Relaxed point defects in Hg2Cd3SeS4 (I-4m2)

Each is one defect in a periodic cell, named by the atoms that it adds and removes. Nearby atoms may have rearranged, and its site needn't be the most stable one. Unless it was free, the lattice is the bulk crystal's, which may come from another functional.

Li in place of one Cd atom (Cd53Hg36LiS72Se18, charge -1), relaxed in r2SCAN+rVV10:
180
Lattice="-12.5579 -12.5579 0 -2.093 -10.4649 14.7801 -16.7439 8.372 0" pbc="T T T"
Cd -12.557 -12.555 0.006
Cd -16.74 -8.373 0
Cd -12.547 -8.355 0.001
Cd -8.381 -8.353 0.001
Cd -25.115 -4.186 0.005
Cd -20.929 -4.19 0.005
Cd -4.204 -4.183 -0.001
Cd -20.933 0.006 0.002
Cd -16.737 4.181 0.003
Cd -12.546 4.168 0.002
Cd -8.379 4.169 0.002
S -16.736 -10.466 1.439
S -12.555 -10.457 1.435
S -25.116 -6.286 1.433
S -20.93 -6.287 1.437
S -16.742 -6.278 1.436
S -12.555 -6.257 1.421
S -8.369 -6.255 1.421
S -25.119 -2.086 1.431
S -20.933 -2.092 1.436
S -16.743 -2.093 1.436
S -12.555 -2.093 1.417
S -8.365 -2.092 1.419
S -4.179 -2.093 1.441
S -20.928 2.095 1.44
S -16.742 2.089 1.438
S -12.556 2.069 1.419
S -8.368 2.072 1.424
S -16.74 6.278 1.439
Cd -14.63 -2.092 2.844
Cd -10.462 -2.09 2.831
Cd -10.465 2.089 2.85
Cd -18.842 -10.475 2.861
Cd -14.645 -10.465 2.881
Cd -10.466 -10.464 2.879
Cd -27.206 -6.275 2.881
Cd -23.025 -6.281 2.873
Cd -18.834 -6.286 2.872
Cd -14.637 -6.271 2.858
Cd -10.462 -6.272 2.851
Cd -6.289 -6.267 2.861
Cd -23.029 -2.09 2.871
Cd -18.835 -2.093 2.866
Cd -6.292 -2.09 2.852
Cd -2.09 -2.085 2.882
Cd -18.834 2.098 2.873
Cd -14.637 2.086 2.857
S -18.825 -12.562 4.302
S -14.638 -12.554 4.318
S -10.473 -12.555 4.312
S -27.208 -8.38 4.294
S -23.027 -8.379 4.297
S -18.83 -8.38 4.301
S -14.642 -8.361 4.298
S -10.469 -8.36 4.294
S -6.289 -8.364 4.295
S -23.033 -4.185 4.302
S -18.84 -4.187 4.298
S -14.65 -4.177 4.291
S -10.462 -4.176 4.284
S -6.27 -4.178 4.297
S -2.084 -4.185 4.304
S -18.838 -0.001 4.297
S -14.648 -0.006 4.29
S -10.461 -0.003 4.287
Hg -20.928 -12.561 5.762
Hg -16.741 -12.557 5.796
Hg -12.557 -12.557 5.835
Hg -25.122 -8.358 5.782
Hg -20.931 -8.379 5.769
Hg -16.733 -8.394 5.782
Hg -12.555 -8.394 5.791
Hg -8.383 -8.386 5.784
Hg -29.293 -8.345 5.79
Hg -25.125 -4.183 5.798
Hg -20.937 -4.186 5.775
Hg -16.738 -4.194 5.767
Hg -12.551 -4.189 5.76
Hg -8.373 -4.186 5.761
Hg -4.182 -4.166 5.781
Hg -20.939 0.007 5.768
Hg -16.737 0.005 5.766
Hg -12.552 0.004 5.76
Se -16.692 -14.65 7.413
Se -12.553 -14.659 7.42
Se -25.12 -10.468 7.389
Se -20.918 -10.47 7.395
Se -16.689 -10.465 7.415
Se -12.557 -10.455 7.42
Se -8.424 -10.461 7.411
Se -25.164 -6.281 7.409
Se -20.939 -6.283 7.394
Se -16.737 -6.281 7.39
Se -12.557 -6.273 7.385
Se -8.376 -6.274 7.389
Se -4.181 -6.277 7.39
Se -20.942 -2.089 7.391
Se -16.744 -2.095 7.385
Se -12.556 -2.091 7.385
Se -8.359 -2.093 7.391
Se -16.741 2.092 7.385
Hg -18.803 -14.644 9.003
Hg -23.024 -10.457 9.01
Hg -18.8 -10.471 9.002
Hg -6.315 -10.469 9
Hg -27.215 -10.433 9.022
Hg -23.056 -6.272 9.003
Hg -18.833 -6.289 9.009
Hg -14.642 -6.313 9.023
Hg -10.471 -6.309 9.023
Hg -6.28 -6.278 9.014
Hg -2.085 -6.249 9.021
Hg -18.84 -2.09 9.007
Hg -14.649 -2.095 9.012
Hg -10.46 -2.094 9.008
Hg -14.613 -14.553 9.1
Hg -10.496 -14.552 9.1
Hg -14.611 -10.567 9.107
Hg -10.504 -10.564 9.105
S -18.827 -16.739 10.486
S -14.635 -16.733 10.478
S -27.206 -12.553 10.476
S -23.017 -12.555 10.488
S -18.818 -12.557 10.491
S -27.218 -8.36 10.478
S -23.027 -8.366 10.488
S -18.827 -8.377 10.489
S -14.635 -8.384 10.481
S -10.474 -8.382 10.48
S -6.283 -8.375 10.486
S -23.034 -4.185 10.488
S -18.836 -4.188 10.484
S -14.649 -4.193 10.478
S -10.461 -4.189 10.48
S -18.834 0.004 10.478
S -14.546 -12.561 10.603
S -10.557 -12.559 10.599
Cd -20.924 -16.747 11.916
Cd -16.717 -16.727 11.911
Cd -12.555 -16.676 11.942
Cd -25.116 -12.552 11.917
Cd -20.915 -12.556 11.917
Cd -16.692 -12.558 11.901
Li -12.55 -12.561 11.944
Cd -8.415 -12.558 11.901
Cd -29.299 -12.544 11.913
Cd -25.138 -8.353 11.913
Cd -20.927 -8.372 11.916
Cd -16.716 -8.39 11.912
Cd -12.555 -8.439 11.945
Cd -8.392 -8.388 11.913
Cd -4.186 -8.368 11.915
Cd -20.938 -4.187 11.916
Cd -16.739 -4.191 11.917
Cd -12.556 -4.2 11.914
S -16.738 -18.83 13.347
S -12.556 -18.821 13.334
S -25.115 -14.654 13.346
S -12.556 -14.561 13.268
S -12.556 -10.556 13.267
S -25.119 -10.457 13.347
S -16.737 -6.286 13.348
S -12.556 -6.294 13.336
S -8.373 -6.284 13.349
S -16.742 -2.09 13.345
S -20.926 -14.651 13.355
S -16.732 -14.646 13.352
S -8.379 -14.646 13.353
S -20.925 -10.464 13.358
S -16.731 -10.47 13.352
S -8.38 -10.47 13.353
S -4.187 -10.464 13.353
S -20.931 -6.279 13.357
Cd -14.582 -14.633 14.723
Cd -10.53 -14.629 14.723
Cd -14.581 -10.486 14.722
Cd -10.53 -10.483 14.724
Cd -18.815 -14.649 14.776
Cd -18.814 -10.467 14.776
Cd -6.296 -10.467 14.778

Sn in place of one S atom (Cd27Hg18S35Se9Sn, charge -2), relaxed in r2SCAN+rVV10:
90
Lattice="12.5579 0 0 0 12.5579 0 6.279 6.279 14.7801" pbc="T T T"
Cd 12.544 8.373 0.048
Cd 4.154 8.37 0.108
Cd 8.392 8.386 0.107
S 4.055 10.606 1.284
S 4.153 2.103 1.411
S 8.395 2.103 1.405
S 12.547 2.094 1.441
S 4.089 6.175 1.35
S 8.441 6.202 1.379
S 12.544 6.256 1.439
S 12.547 10.491 1.436
S 8.409 10.566 1.388
Cd 6.194 10.795 2.704
Cd 6.279 2.148 2.802
Cd 6.263 6.116 2.751
Cd 2.081 2.087 2.893
Cd 10.456 2.112 2.901
Cd 2.076 6.317 2.898
Cd 10.46 6.308 2.915
Cd 2.092 10.434 2.888
Cd 10.456 10.46 2.896
Sn 6.108 8.475 3.992
S 6.289 4.132 4.335
S 2.072 4.186 4.31
S 10.466 4.196 4.329
S 2.181 8.376 4.323
S 10.553 8.39 4.319
S 2.068 12.549 4.309
S 10.458 12.573 4.316
S 6.272 12.719 4.341
Hg 8.207 8.563 5.563
Hg 12.667 8.447 5.701
Hg 4.185 4.028 5.764
Hg 12.561 4.236 5.831
Hg 8.374 4.33 5.839
Hg 4.177 12.27 5.761
Hg 8.352 12.493 5.817
Hg 12.533 12.513 5.814
Hg 4.471 7.759 5.903
Se 4.159 10.209 7.342
Se 12.469 6.347 7.4
Se 8.423 6.424 7.388
Se 4.165 14.462 7.361
Se 8.362 14.69 7.362
Se 12.556 14.656 7.406
Se 8.508 10.487 7.483
Se 12.629 10.46 7.454
Se 4.004 5.909 7.656
Hg 6.266 10.588 8.838
Hg 6.309 6.224 8.892
Hg 14.798 10.663 9.026
Hg 10.425 14.641 8.974
Hg 6.255 14.685 8.959
Hg 14.68 14.727 8.989
Hg 10.39 6.174 9.087
Hg 10.576 10.533 9.11
Hg 14.393 6.323 9.164
S 6.252 8.392 10.305
S 10.477 8.362 10.482
S 14.637 8.46 10.481
S 6.269 12.579 10.454
S 6.286 16.723 10.484
S 10.488 12.623 10.566
S 14.641 12.653 10.562
S 10.475 16.68 10.564
S 14.602 16.727 10.568
Cd 8.289 8.39 11.748
Cd 16.797 8.36 11.789
Cd 12.559 8.396 11.9
Cd 8.336 12.578 11.906
Cd 16.775 12.588 11.93
Cd 8.344 16.704 11.944
Cd 16.756 16.729 11.906
Cd 12.565 12.597 12.004
Cd 12.541 16.694 12.028
S 8.289 6.331 13.236
S 12.56 6.308 13.34
S 16.785 6.308 13.277
S 8.303 10.43 13.255
S 16.791 10.434 13.268
S 12.552 10.46 13.363
S 8.355 14.633 13.389
S 16.738 14.665 13.382
S 12.553 14.643 13.484
Cd 10.379 6.385 14.632
Cd 14.706 6.327 14.699
Cd 10.38 10.416 14.677
Cd 14.715 10.436 14.696
Cd 6.277 6.286 14.778
Cd 18.831 10.46 14.778

Sn in place of one S atom (Cd27Hg18S35Se9Sn), loosely relaxed in r2SCAN+rVV10:
90
Lattice="12.5579 0 0 0 12.5579 0 6.279 6.279 14.7801" pbc="T T T"
Cd 0.009 4.193 0
Cd 12.518 8.384 0.01
Cd 8.36 8.349 0.102
Cd 8.339 12.395 0.109
S 4.072 6.186 1.283
S 4.2 2.035 1.402
S 8.423 2.014 1.407
S 12.579 2.109 1.445
S 8.391 6.19 1.431
S 12.529 6.285 1.426
S 4.117 10.446 1.432
S 12.405 10.516 1.383
S 8.17 10.358 1.651
Cd 6.177 5.871 2.628
Cd 6.316 1.894 2.793
Cd 1.944 10.536 2.763
Cd 2.127 2.102 2.866
Cd 10.483 2.084 2.885
Cd 2.079 6.317 2.855
Cd 10.463 6.282 2.917
Cd 10.383 10.433 2.923
Cd 6.041 10.347 3.131
S 1.948 8.451 4.215
S 6.342 3.919 4.275
S 2.164 4.212 4.273
S 10.507 4.17 4.314
S 2.134 12.57 4.308
S 10.46 12.551 4.317
S 10.522 8.365 4.352
S 6.298 12.52 4.4
Sn 6.086 7.631 4.723
Hg 4.136 9.455 5.157
Hg 12.639 4.11 5.717
Hg 8.333 8.592 5.701
Hg 12.585 12.563 5.739
Hg 8.377 4.31 5.773
Hg 4.265 4.457 5.752
Hg 4.214 12.873 5.849
Hg 12.58 8.426 5.859
Hg 8.419 12.601 5.865
Se 4.55 6.816 6.839
Se 12.675 6.238 7.356
Se 8.622 6.339 7.404
Se 12.5 10.514 7.433
Se 12.524 14.64 7.399
Se 8.354 14.731 7.404
Se 4.17 14.945 7.426
Se 8.482 10.536 7.51
Se 4.147 10.724 7.477
Hg 6.34 6.219 8.732
Hg 6.313 10.385 8.98
Hg 14.589 10.534 8.996
Hg 6.27 14.603 9.028
Hg 10.412 14.592 9.017
Hg 14.62 14.597 8.975
Hg 10.593 6.114 9.074
Hg 10.497 10.42 9.192
Hg 14.376 6.314 9.267
S 6.266 8.274 10.394
S 6.257 16.816 10.384
S 10.534 8.271 10.524
S 14.694 8.44 10.502
S 6.257 12.537 10.473
S 14.643 12.596 10.532
S 14.695 16.719 10.487
S 10.483 12.57 10.568
S 10.517 16.643 10.573
Cd 8.35 8.317 11.823
Cd 16.813 8.335 11.914
Cd 8.338 12.575 11.919
Cd 16.753 12.591 11.936
Cd 8.325 16.761 11.855
Cd 16.803 16.765 11.916
Cd 12.603 8.36 11.979
Cd 12.575 12.571 11.982
Cd 12.622 16.689 11.973
S 8.342 6.269 13.326
S 8.317 10.415 13.255
S 16.777 10.453 13.307
S 8.311 14.683 13.326
S 12.584 6.241 13.374
S 16.671 6.267 13.377
S 12.579 10.453 13.378
S 12.564 14.637 13.431
S 16.691 14.684 13.372
Cd 18.802 6.332 14.749
Cd 10.397 10.35 14.673
Cd 10.445 18.783 14.74
Cd 14.712 10.387 14.758
Cd 10.408 14.645 14.762

Sn in place of one S atom (Cd27Hg18S35Se9Sn, charge +2), loosely relaxed in r2SCAN+rVV10:
90
Lattice="12.5579 0 0 0 12.5579 0 6.279 6.279 14.7801" pbc="T T T"
Cd 8.371 0.084 0.037
Cd 0.063 4.199 0.031
Cd 4.25 12.539 0.106
S 8.631 6.285 1.211
S 4.256 6.266 1.339
S 8.376 10.485 1.409
S 12.505 10.504 1.36
S 4.249 2.106 1.51
S 12.589 2.124 1.474
S 8.319 2.165 1.497
S 12.686 6.297 1.454
S 4.221 10.408 1.557
Cd 6.517 5.73 2.237
Cd 1.999 10.496 2.798
Cd 6.351 10.856 2.783
Cd 2.129 2.094 2.89
Cd 10.463 2.091 2.85
Cd 2.238 6.281 2.905
Cd 10.597 6.333 2.873
Cd 10.484 10.499 2.87
Cd 6.271 2.225 3.033
S 10.442 4.215 4.242
S 10.06 8.4 4.241
S 14.085 8.382 4.198
S 2.151 4.189 4.34
S 2.08 12.546 4.299
S 10.441 12.581 4.306
S 6.272 4.479 4.4
S 6.335 12.686 4.446
Sn 4.957 6.855 4.821
Hg 7.43 8.279 5.06
Hg 12.496 4.127 5.672
Hg 12.501 12.526 5.773
Hg 4.125 12.558 5.757
Hg 8.493 4.451 5.904
Hg 11.796 8.382 5.982
Hg 2.931 9.086 5.968
Hg 8.474 12.478 6.007
Hg 3.778 4.091 6.25
Se 8.469 10.184 7.193
Se 12.587 6.254 7.315
Se 8.576 6.639 7.27
Se 8.452 14.76 7.317
Se 4.383 6.379 7.417
Se 12.656 10.442 7.41
Se 12.637 14.657 7.36
Se 4.346 10.458 7.467
Se 4.305 14.517 7.535
Hg 6.689 6.113 8.922
Hg 14.573 6.459 8.999
Hg 10.496 10.45 8.983
Hg 10.545 14.651 8.971
Hg 14.679 14.7 9.041
Hg 10.544 6.201 9.053
Hg 6.784 10.361 9.139
Hg 14.801 10.597 9.111
Hg 6.531 14.665 9.09
S 6.375 8.249 10.45
S 6.325 12.496 10.426
S 10.455 12.55 10.433
S 14.711 16.867 10.402
S 10.52 8.35 10.468
S 14.703 8.448 10.506
S 14.643 12.637 10.545
S 10.505 16.713 10.496
S 6.351 16.764 10.507
Cd 8.439 8.307 11.923
Cd 16.854 8.35 11.858
Cd 12.577 8.375 11.929
Cd 12.502 12.544 11.922
Cd 8.398 12.557 11.93
Cd 16.795 12.568 11.899
Cd 12.636 16.812 11.876
Cd 16.767 16.832 11.897
Cd 8.437 16.769 11.972
S 8.396 10.431 13.318
S 16.874 10.446 13.278
S 12.593 14.692 13.282
S 16.818 14.698 13.271
S 8.452 6.274 13.435
S 12.57 6.294 13.38
S 16.737 6.331 13.372
S 12.6 10.465 13.366
S 8.423 14.648 13.358
Cd 14.788 10.376 14.645
Cd 10.459 10.375 14.727
Cd 10.541 14.701 14.737
Cd 14.697 14.726 14.659
Cd 6.294 6.355 14.762
Cd 6.311 14.65 14.769

Sn in place of one S atom (Cd27Hg18S35Se9Sn, charge +4), relaxed in r2SCAN+rVV10:
90
Lattice="12.5579 0 0 0 12.5579 0 6.279 6.279 14.7801" pbc="T T T"
S 4.212 2.134 1.449
S 8.337 2.126 1.45
S 12.554 2.094 1.379
S 4.153 6.301 1.37
S 8.41 6.293 1.367
S 12.559 6.29 1.372
S 4.16 10.48 1.398
S 8.386 10.476 1.399
S 12.554 10.466 1.397
Cd 6.281 5.757 2.436
Cd 6.273 10.954 2.551
Cd 2.071 2.068 2.789
Cd 10.48 2.062 2.79
Cd 2.069 6.239 2.785
Cd 10.492 6.237 2.784
Cd 2.066 10.523 2.815
Cd 10.481 10.522 2.813
Cd 6.273 2.1 2.889
S 2.013 4.178 4.213
S 10.544 4.175 4.212
S 2.062 8.359 4.187
S 10.49 8.359 4.184
S 2.033 12.573 4.267
S 10.504 12.568 4.269
S 6.263 12.615 4.378
S 6.28 4.276 4.489
Sn 6.28 6.741 5.568
Hg 12.553 8.455 5.698
Hg 4.059 12.609 5.703
Hg 8.461 12.613 5.689
Hg 3.855 3.978 5.818
Hg 8.704 3.969 5.818
Hg 12.557 4.104 5.791
Hg 12.545 12.542 5.799
Hg 9.066 8.556 6.149
Hg 3.486 8.556 6.153
Se 4.283 6.247 7.332
Se 8.285 6.248 7.328
Se 12.562 6.302 7.286
Se 12.557 10.448 7.39
Se 4.246 10.589 7.441
Se 8.314 10.588 7.431
Se 4.218 14.594 7.437
Se 8.362 14.588 7.442
Se 12.57 14.63 7.397
Hg 10.472 10.563 9.016
Hg 14.642 10.565 9.021
Hg 10.503 14.628 9.013
Hg 14.648 14.633 9.011
Hg 6.287 10.446 9.146
Hg 6.291 14.643 9.063
Hg 10.742 6.296 9.181
Hg 14.376 6.299 9.188
Hg 6.291 6.258 9.284
S 10.457 8.427 10.433
S 14.656 8.43 10.44
S 10.457 16.737 10.448
S 6.279 8.384 10.532
S 6.276 12.568 10.488
S 10.465 12.587 10.501
S 14.646 12.592 10.501
S 6.283 16.69 10.527
S 14.668 16.739 10.45
Cd 8.41 8.371 11.927
Cd 12.554 8.42 11.903
Cd 16.709 8.368 11.93
Cd 8.369 12.579 11.915
Cd 12.555 12.559 11.919
Cd 16.741 12.578 11.917
Cd 8.403 16.749 11.938
Cd 16.725 16.747 11.941
Cd 12.562 16.769 11.899
S 8.371 6.288 13.326
S 12.554 6.31 13.317
S 16.742 6.286 13.33
S 8.353 10.474 13.3
S 16.764 10.472 13.302
S 8.38 14.659 13.334
S 12.559 14.676 13.3
S 16.738 14.657 13.337
S 12.556 10.482 13.354
Cd 6.279 6.278 14.748
Cd 10.452 6.336 14.738
Cd 14.656 6.33 14.735
Cd 14.695 10.441 14.706
Cd 6.281 10.464 14.743
Cd 10.421 10.451 14.708
Cd 6.281 14.668 14.736
Cd 10.488 14.683 14.71
Cd 14.629 14.677 14.713

Sn in place of one S atom (Cd27Hg18S35Se9Sn, charge -1, atomic moments summing to 0.6 μB), loosely relaxed in r2SCAN+rVV10:
90
Lattice="12.5579 0 0 0 12.5579 0 6.279 6.279 14.7801" pbc="T T T"
Cd 12.545 4.191 0.017
Cd 12.552 8.375 0.045
Cd 0.009 12.553 0.014
Cd 4.148 8.372 0.057
Cd 8.403 8.375 0.064
S 4.012 6.182 1.323
S 4.085 10.566 1.329
S 8.513 10.568 1.33
S 4.173 2.099 1.443
S 8.37 2.104 1.446
S 12.548 2.093 1.445
S 8.419 6.213 1.39
S 12.508 6.27 1.454
S 12.58 10.479 1.455
Cd 6.31 10.78 2.54
Cd 6.18 5.978 2.587
Cd 2.079 2.089 2.896
Cd 6.271 2.097 2.887
Cd 10.463 2.105 2.901
Cd 2.027 6.333 2.924
Cd 2.104 10.426 2.934
Cd 10.498 10.43 2.928
Cd 10.435 6.32 2.95
Sn 6.221 8.401 3.933
S 2.067 4.191 4.304
S 6.282 4.161 4.336
S 10.457 4.19 4.328
S 2.076 12.556 4.318
S 6.261 12.579 4.319
S 10.461 12.564 4.31
S 2.177 8.371 4.372
S 10.471 8.385 4.377
Hg 12.616 8.415 5.698
Hg 8.107 8.825 5.703
Hg 4.162 4.097 5.775
Hg 12.555 4.231 5.823
Hg 4.521 7.751 5.819
Hg 4.153 12.289 5.813
Hg 12.535 12.533 5.813
Hg 8.361 12.553 5.793
Hg 8.39 4.396 5.854
Se 4.158 10.179 7.324
Se 4.192 14.493 7.341
Se 8.347 14.739 7.342
Se 12.485 6.332 7.405
Se 8.392 6.514 7.353
Se 12.616 10.455 7.429
Se 12.554 14.659 7.404
Se 4.006 5.968 7.646
Se 8.535 10.638 7.583
Hg 6.314 6.221 8.895
Hg 6.234 10.56 8.851
Hg 10.373 6.185 9.025
Hg 14.765 10.594 9.004
Hg 10.412 14.645 8.959
Hg 6.267 14.67 8.978
Hg 14.694 14.693 8.964
Hg 14.403 6.298 9.182
Hg 10.658 10.49 9.177
S 6.258 8.39 10.313
S 10.473 8.329 10.503
S 14.634 8.444 10.497
S 6.261 12.57 10.457
S 14.643 12.617 10.524
S 6.284 16.731 10.477
S 10.465 16.699 10.531
S 10.489 12.631 10.56
S 14.607 16.695 10.559
Cd 8.285 8.378 11.777
Cd 16.804 8.38 11.8
Cd 12.556 8.378 11.923
Cd 8.338 12.569 11.898
Cd 16.76 12.577 11.916
Cd 8.348 16.717 11.925
Cd 16.754 16.73 11.904
Cd 12.577 12.595 11.983
Cd 12.531 16.707 11.996
S 8.311 6.318 13.264
S 16.812 6.313 13.268
S 8.291 10.431 13.265
S 16.777 10.441 13.289
S 12.563 6.289 13.364
S 12.549 10.465 13.368
S 8.348 14.639 13.366
S 16.752 14.654 13.366
S 12.556 14.647 13.464
Cd 10.389 6.368 14.679
Cd 14.731 6.377 14.681
Cd 10.377 10.381 14.671
Cd 14.704 10.422 14.718

Sn in place of one S atom (Cd27Hg18S35Se9Sn, charge +1, atomic moments summing to 0.6 μB), loosely relaxed in r2SCAN+rVV10:
90
Lattice="12.5579 0 0 0 12.5579 0 6.279 6.279 14.7801" pbc="T T T"
Cd 8.345 8.363 0.056
Cd 8.317 12.42 0.091
S 8.396 2.024 1.416
S 4.185 2.069 1.404
S 12.572 2.105 1.44
S 8.43 6.21 1.405
S 4.151 6.262 1.388
S 12.554 6.287 1.412
S 4.08 10.473 1.408
S 12.384 10.504 1.383
S 8.167 10.36 1.621
Cd 6.284 5.882 2.644
Cd 6.287 1.919 2.801
Cd 1.917 10.569 2.758
Cd 2.114 2.104 2.865
Cd 10.475 2.069 2.86
Cd 10.495 6.247 2.889
Cd 2.075 6.313 2.858
Cd 10.358 10.436 2.911
Cd 6.032 10.403 3.033
S 1.978 8.469 4.192
S 6.309 3.957 4.287
S 2.142 4.217 4.276
S 10.513 4.155 4.302
S 10.571 8.341 4.326
S 10.457 12.543 4.305
S 2.126 12.579 4.309
S 6.256 12.524 4.386
Sn 6.319 7.581 4.947
Hg 4.248 9.326 5.016
Hg 12.627 4.097 5.735
Hg 8.398 4.187 5.726
Hg 12.585 12.591 5.725
Hg 4.203 4.43 5.778
Hg 8.4 12.615 5.786
Hg 12.673 8.476 5.872
Hg 4.183 12.798 5.893
Hg 8.755 8.41 6.048
Se 4.58 6.793 6.852
Se 12.703 6.258 7.332
Se 12.458 10.544 7.429
Se 4.1 10.599 7.393
Se 12.508 14.639 7.406
Se 8.339 14.676 7.41
Se 4.161 14.91 7.418
Se 8.58 6.151 7.499
Se 8.362 10.545 7.475
Hg 6.257 6.225 8.85
Hg 6.181 10.405 8.998
Hg 14.578 10.535 8.971
Hg 6.25 14.607 9.03
Hg 10.405 14.609 9.028
Hg 14.614 14.585 8.972
Hg 10.688 6.18 9.082
Hg 10.426 10.431 9.142
Hg 14.362 6.304 9.305
S 6.264 8.302 10.42
S 6.25 16.785 10.417
S 10.509 8.305 10.512
S 14.676 8.451 10.495
S 6.245 12.535 10.468
S 10.454 12.559 10.535
S 14.634 12.58 10.514
S 10.501 16.676 10.54
S 14.678 16.702 10.486
Cd 8.349 8.344 11.862
Cd 16.786 8.333 11.92
Cd 8.327 12.569 11.914
Cd 12.552 12.555 11.947
Cd 16.735 12.578 11.93
Cd 8.337 16.766 11.869
Cd 16.778 16.757 11.926
Cd 12.586 8.378 11.974
Cd 12.595 16.688 11.962
S 8.324 6.277 13.327
S 8.347 10.441 13.293
S 16.773 10.45 13.31
S 8.316 14.676 13.321
S 12.563 6.248 13.354
S 16.658 6.264 13.375
S 12.564 10.467 13.381
S 12.544 14.623 13.401
S 16.69 14.67 13.361
Cd 10.433 6.27 14.729
Cd 10.418 10.429 14.736
Cd 14.702 10.382 14.744
Cd 18.785 6.323 14.751
Cd 6.287 10.465 14.774
Cd 10.407 14.663 14.755
Cd 18.796 14.665 14.774

Sn in place of one S atom (Cd27Hg18S35Se9Sn, charge +3, atomic moments summing to 0.6 μB), loosely relaxed in r2SCAN+rVV10:
90
Lattice="12.5579 0 0 0 12.5579 0 6.279 6.279 14.7801" pbc="T T T"
Cd 4.201 0.05 -0.001
Cd 8.383 0.074 0.01
S 4.131 6.295 1.311
S 8.511 6.301 1.336
S 12.58 2.099 1.418
S 12.591 6.291 1.415
S 8.364 10.483 1.431
S 12.495 10.475 1.385
S 4.242 2.145 1.473
S 8.332 2.161 1.488
S 4.161 10.464 1.459
Cd 6.329 5.785 2.263
Cd 6.272 10.971 2.636
Cd 2.111 2.068 2.833
Cd 10.486 2.089 2.819
Cd 2.123 6.223 2.836
Cd 2.008 10.501 2.799
Cd 10.544 6.301 2.876
Cd 10.463 10.479 2.87
Cd 6.281 2.232 2.978
S 10.466 4.189 4.247
S 14.291 8.356 4.184
S 2.056 4.168 4.275
S 10.221 8.38 4.281
S 2.048 12.545 4.283
S 10.464 12.573 4.267
S 6.259 12.691 4.406
S 6.25 4.482 4.468
Sn 5.696 7.062 5.055
Hg 8.52 4.108 5.833
Hg 12.487 4.09 5.753
Hg 8.144 8.17 5.806
Hg 8.436 12.489 5.775
Hg 4.04 12.643 5.775
Hg 12.499 12.576 5.773
Hg 12.137 8.423 5.861
Hg 3.203 9.005 5.934
Hg 3.776 4.15 6.051
Se 4.359 6.492 7.238
Se 12.694 6.268 7.29
Se 8.47 10.348 7.295
Se 12.641 10.485 7.385
Se 8.438 14.575 7.384
Se 12.593 14.638 7.404
Se 8.569 6.154 7.516
Se 4.396 10.566 7.45
Se 4.3 14.647 7.462
Hg 6.435 6.186 9.042
Hg 10.541 10.465 8.999
Hg 14.765 10.596 8.991
Hg 14.701 14.639 8.983
Hg 10.516 14.663 9.044
Hg 10.744 6.273 9.086
Hg 6.457 14.671 9.078
Hg 14.452 6.362 9.206
Hg 6.659 10.416 9.156
S 6.277 12.536 10.448
S 14.711 16.765 10.425
S 6.307 8.3 10.45
S 10.523 8.383 10.47
S 14.691 8.481 10.459
S 10.444 12.543 10.452
S 14.644 12.605 10.498
S 6.285 16.723 10.524
S 10.524 16.736 10.501
Cd 8.41 8.325 11.879
Cd 12.594 8.427 11.936
Cd 16.784 8.367 11.888
Cd 8.367 12.577 11.905
Cd 12.524 12.556 11.889
Cd 16.75 12.575 11.899
Cd 8.418 16.766 11.915
Cd 12.631 16.775 11.911
Cd 16.744 16.768 11.946
S 12.578 6.308 13.345
S 16.728 6.309 13.347
S 8.342 10.443 13.268
S 16.811 10.465 13.287
S 8.378 14.664 13.325
S 12.581 14.664 13.302
S 16.757 14.659 13.326
S 8.397 6.28 13.364
S 12.584 10.506 13.373
Cd 10.407 10.42 14.672
Cd 14.749 10.434 14.693
Cd 10.493 14.717 14.696
Cd 14.654 14.703 14.717
Cd 6.279 6.3 14.753
Cd 6.304 10.469 14.773
Cd 6.291 14.655 14.752

Sb in place of one S atom (Cd27Hg18S35SbSe9, charge +1), relaxed in r2SCAN+rVV10:
90
Lattice="12.5579 0 0 0 12.5579 0 6.279 6.279 14.7801" pbc="T T T"
Cd 4.185 8.375 0.027
Cd 12.528 4.262 0.101
Cd 12.537 8.366 0.067
Cd 12.527 12.468 0.102
S 8.397 6.158 1.212
S 8.402 10.59 1.207
S 4.131 2.094 1.377
S 8.365 2.092 1.422
S 12.567 2.087 1.42
S 4.121 6.236 1.387
S 4.124 10.513 1.385
S 12.472 6.337 1.603
S 12.473 10.395 1.605
Cd 6.293 6 2.639
Cd 6.299 10.756 2.634
Cd 6.22 2.096 2.776
Cd 10.478 2.089 2.831
Cd 2.084 2.087 2.874
Cd 2.084 6.328 2.93
Cd 10.266 6.329 2.904
Cd 2.089 10.407 2.929
Cd 10.267 10.409 2.903
Sb 6.934 8.376 3.893
S 6.206 4.112 4.296
S 2.099 4.188 4.295
S 10.52 4.199 4.262
S 2.653 8.367 4.332
S 9.417 8.371 4.316
S 2.098 12.546 4.295
S 10.52 12.539 4.263
S 6.196 12.638 4.296
Hg 8.385 4.059 5.546
Hg 8.378 12.704 5.533
Hg 12.612 4.201 5.79
Hg 4.147 4.282 5.834
Hg 4.141 12.467 5.845
Hg 12.611 12.568 5.787
Hg 13.493 8.408 6.029
Hg 5.333 8.366 6.065
Hg 8.518 8.369 7.017
Se 12.45 6.358 7.334
Se 4.153 14.655 7.344
Se 8.344 14.652 7.347
Se 4.091 6.379 7.402
Se 4.082 10.36 7.397
Se 12.451 10.418 7.352
Se 12.52 14.66 7.387
Se 8.324 5.94 7.531
Se 8.321 10.802 7.513
Hg 6.228 14.647 8.939
Hg 14.489 6.244 9.036
Hg 10.406 14.648 8.981
Hg 14.637 14.65 8.967
Hg 6.068 6.125 9.094
Hg 10.448 6.231 9.136
Hg 10.421 10.496 9.136
Hg 14.499 10.493 9.055
Hg 6.069 10.614 9.077
S 6.342 8.373 10.321
S 10.408 8.366 10.495
S 14.67 8.366 10.467
S 6.284 12.644 10.529
S 10.477 12.608 10.52
S 14.661 12.577 10.477
S 6.286 16.648 10.533
S 10.481 16.685 10.527
S 14.661 16.728 10.474
Cd 16.855 8.373 11.799
Cd 8.288 8.368 11.933
Cd 12.553 8.373 11.851
Cd 8.381 12.582 11.95
Cd 12.583 12.569 11.927
Cd 16.74 12.577 11.939
Cd 12.59 16.728 11.933
Cd 16.739 16.723 11.94
Cd 8.383 16.716 11.954
S 8.285 6.267 13.345
S 12.523 6.302 13.293
S 16.83 6.313 13.274
S 12.521 10.441 13.295
S 16.827 10.43 13.276
S 8.285 10.473 13.342
S 8.343 14.648 13.412
S 12.532 14.647 13.355
S 16.753 14.65 13.377
Cd 14.693 6.414 14.595
Cd 14.69 10.334 14.601
Cd 10.413 6.302 14.702
Cd 10.41 10.446 14.704
Cd 14.63 14.651 14.761
